Relaxed structures: P63/mmc AgCoO2(0001) on P42/mbc SeO2(100)

6 cells of AgCoO2(0001) on 1 of SeO2(100), with [1-100] along [001]; the film is strained by +2.4% and −3.7% in the plane and +0.6% along its normal. The learned potential PET-MAD placed the film on the substrate, for up to three pairs of terminations. DFT then relaxed up to 6 Å on each side of the interface, with the rest of the substrate held and the rest of the film rigid, and the same atoms of each slab alone.

The interface (24 Ag, 24 Co, 88 O and 20 Se atoms), relaxed in r2SCAN+rVV10:
156
Lattice="5.0592 0 0 0 8.2437 0 0 0 60.48" pbc="T T F"
O 5.044 2.524 7.024
Se 5.049 2.302 8.597
O 1.252 0.961 8.783
O 3.795 0.953 8.797
O 2.537 3.682 8.956
Se 2.529 5.262 9.315
Se 2.516 1.067 10.02
O 1.21 5.241 10.523
O 2.512 7.723 10.481
O 3.812 5.259 10.568
Se 5.05 6.588 10.704
O 5.055 1.466 11.368
O 0.01 6.756 12.315
Se 5.058 1.723 12.972
O 1.27 3.013 13.032
O 3.791 3.016 13.035
O 2.53 0.502 13.32
Se 2.53 7.13 13.605
Se 2.53 3.008 14.323
O 2.53 4.624 14.607
Se 0 5.824 14.91
O 1.265 7.114 14.895
O 3.794 7.114 14.895
O 0 2.704 15.522
O 0 5.539 16.527
Se 0 2.42 17.139
O 1.265 1.13 17.154
O 3.794 1.13 17.154
O 2.53 3.619 17.442
Se 2.53 5.236 17.727
Se 2.53 1.114 18.444
O 2.53 7.741 18.729
O 1.265 5.252 19.016
O 3.794 5.252 19.016
Se 0 6.542 19.032
O 0 1.418 19.644
O 0 6.826 20.649
Se 0 1.702 21.261
O 1.265 2.992 21.276
O 3.794 2.992 21.276
O 2.53 0.502 21.564
Se 2.53 7.13 21.848
Se 2.53 3.008 22.566
O 2.504 4.614 22.876
O 1.263 7.116 23.134
Se 0 5.839 23.17
O 3.788 7.115 23.151
O 4.685 2.581 23.813
O 0.019 5.577 24.788
O 1.402 1.256 25.12
Se 0.331 2.475 25.301
O 2.791 3.771 25.842
Se 2.793 5.374 26.033
O 4.352 1.337 26.812
O 1.44 5.426 27.341
O 3.975 5.521 27.347
Se 0.247 6.823 27.312
Se 2.751 1.398 27.416
O 2.445 7.979 27.565
O 0.178 7.09 28.91
Ag 1.645 4.763 29.446
Ag 3.202 2.141 29.747
Ag 2.975 7.303 29.715
O 4.024 0.501 31.519
O 1.539 1.863 31.537
O 4.024 3.222 31.504
O 1.521 4.603 31.53
O 4.017 6 31.512
O 1.546 7.356 31.535
Co 4.892 4.618 32.446
Co 4.914 7.354 32.446
Co 2.381 0.494 32.483
Co 4.91 1.862 32.459
Co 2.376 3.233 32.486
Co 2.385 5.988 32.488
O 0.715 0.487 33.435
O 3.258 1.871 33.445
O 0.707 3.242 33.433
O 3.257 4.608 33.439
O 0.7 5.98 33.431
O 3.253 7.359 33.444
Ag 0.707 0.489 35.54
Ag 3.237 1.863 35.54
Ag 0.707 3.237 35.54
Ag 3.237 4.611 35.54
Ag 0.707 5.985 35.54
Ag 3.237 7.359 35.54
O 0.718 0.49 37.652
O 3.248 1.864 37.652
O 0.718 3.238 37.652
O 3.248 4.612 37.652
O 0.718 5.986 37.652
O 3.248 7.36 37.652
Co 2.382 0.49 38.618
Co 4.911 1.864 38.618
Co 2.382 3.238 38.618
Co 4.911 4.612 38.618
Co 2.382 5.986 38.618
Co 4.911 7.36 38.618
O 4.044 0.49 39.584
O 1.514 1.864 39.584
O 4.044 3.238 39.584
O 1.514 4.612 39.584
O 4.044 5.986 39.584
O 1.514 7.36 39.584
Ag 4.056 0.493 41.695
Ag 1.527 1.867 41.695
Ag 4.056 3.241 41.695
Ag 1.527 4.615 41.695
Ag 4.056 5.989 41.695
Ag 1.527 7.363 41.695
O 4.046 0.491 43.807
O 1.517 1.866 43.807
O 4.046 3.239 43.807
O 1.517 4.613 43.807
O 4.046 5.987 43.807
O 1.517 7.361 43.807
Co 2.383 0.491 44.773
Co 4.913 1.865 44.773
Co 2.383 3.238 44.773
Co 4.913 4.612 44.773
Co 2.383 5.986 44.773
Co 4.913 7.36 44.773
O 0.721 0.49 45.738
O 3.25 1.864 45.738
O 0.721 3.238 45.738
O 3.25 4.612 45.738
O 0.721 5.986 45.738
O 3.25 7.36 45.738
Ag 0.707 0.489 47.851
Ag 3.237 1.863 47.851
Ag 0.707 3.237 47.851
Ag 3.237 4.611 47.851
Ag 0.707 5.985 47.851
Ag 3.237 7.359 47.851
O 0.693 0.489 49.966
O 3.261 1.863 49.952
O 0.693 3.237 49.966
O 3.261 4.611 49.952
O 0.693 5.985 49.966
O 3.261 7.359 49.952
Co 2.377 0.489 50.869
Co 4.893 1.863 50.94
Co 2.377 3.237 50.869
Co 4.893 4.611 50.94
Co 2.377 5.985 50.869
Co 4.893 7.359 50.94
O 4.02 0.49 51.859
O 1.524 1.863 51.851
O 4.02 3.238 51.859
O 1.524 4.611 51.851
O 4.02 5.986 51.859
O 1.524 7.359 51.851
Ag 2.539 0.472 53.572
Ag 2.539 3.22 53.572
Ag 2.539 5.968 53.572

The strained slab of P63/mmc AgCoO2(0001) alone (24 Ag, 24 Co and 48 O atoms), relaxed in r2SCAN+rVV10:
96
Lattice="5.0592 0 0 0 8.2437 0 0 0 38.4" pbc="T T F"
Ag 2.935 1.868 7.26
Ag 2.936 4.616 7.26
Ag 2.935 7.364 7.26
O 3.923 0.491 9.002
O 1.452 1.866 9.026
O 3.923 3.239 9.002
O 1.452 4.614 9.026
O 3.923 5.987 9.002
O 1.452 7.362 9.026
Co 4.819 1.866 9.949
Co 4.819 4.613 9.949
Co 4.819 7.361 9.95
Co 2.284 0.492 9.993
Co 2.284 3.24 9.993
Co 2.284 5.988 9.993
O 0.615 0.492 10.931
O 3.169 1.866 10.948
O 0.614 3.24 10.931
O 3.169 4.614 10.948
O 0.615 5.987 10.931
O 3.169 7.361 10.948
Ag 0.627 0.491 13.047
Ag 3.156 1.866 13.047
Ag 0.627 3.239 13.047
Ag 3.156 4.613 13.047
Ag 0.627 5.987 13.047
Ag 3.156 7.361 13.047
O 0.638 0.492 15.159
O 3.168 1.866 15.159
O 0.638 3.24 15.159
O 3.168 4.614 15.159
O 0.638 5.988 15.159
O 3.168 7.362 15.159
Co 2.301 0.492 16.125
Co 4.831 1.866 16.125
Co 2.301 3.24 16.125
Co 4.831 4.614 16.125
Co 2.301 5.988 16.125
Co 4.831 7.362 16.125
O 3.964 0.493 17.091
O 1.434 1.867 17.091
O 3.964 3.241 17.091
O 1.434 4.614 17.091
O 3.964 5.989 17.091
O 1.434 7.362 17.091
Ag 3.976 0.495 19.202
Ag 1.447 1.869 19.202
Ag 3.976 3.243 19.202
Ag 1.447 4.617 19.202
Ag 3.976 5.991 19.202
Ag 1.447 7.365 19.202
O 3.966 0.494 21.314
O 1.437 1.868 21.314
O 3.966 3.242 21.314
O 1.437 4.616 21.314
O 3.966 5.99 21.314
O 1.437 7.364 21.314
Co 2.303 0.493 22.28
Co 4.832 1.867 22.28
Co 2.303 3.241 22.28
Co 4.832 4.615 22.28
Co 2.303 5.989 22.28
Co 4.832 7.363 22.28
O 0.64 0.493 23.246
O 3.17 1.866 23.246
O 0.64 3.24 23.246
O 3.17 4.614 23.246
O 0.64 5.988 23.246
O 3.17 7.362 23.246
Ag 0.627 0.491 25.358
Ag 3.156 1.866 25.358
Ag 0.627 3.239 25.358
Ag 3.156 4.613 25.358
Ag 0.627 5.987 25.358
Ag 3.156 7.361 25.358
O 0.612 0.492 27.473
O 3.18 1.865 27.459
O 0.612 3.24 27.473
O 3.18 4.613 27.459
O 0.612 5.987 27.473
O 3.18 7.361 27.459
Co 2.296 0.491 28.376
Co 4.813 1.865 28.448
Co 2.296 3.239 28.376
Co 4.813 4.613 28.448
Co 2.296 5.987 28.376
Co 4.813 7.361 28.448
O 3.94 0.492 29.366
O 1.443 1.865 29.358
O 3.94 3.24 29.366
O 1.443 4.613 29.358
O 3.94 5.988 29.366
O 1.443 7.361 29.358
Ag 2.459 0.474 31.08
Ag 2.459 3.222 31.08
Ag 2.459 5.97 31.08
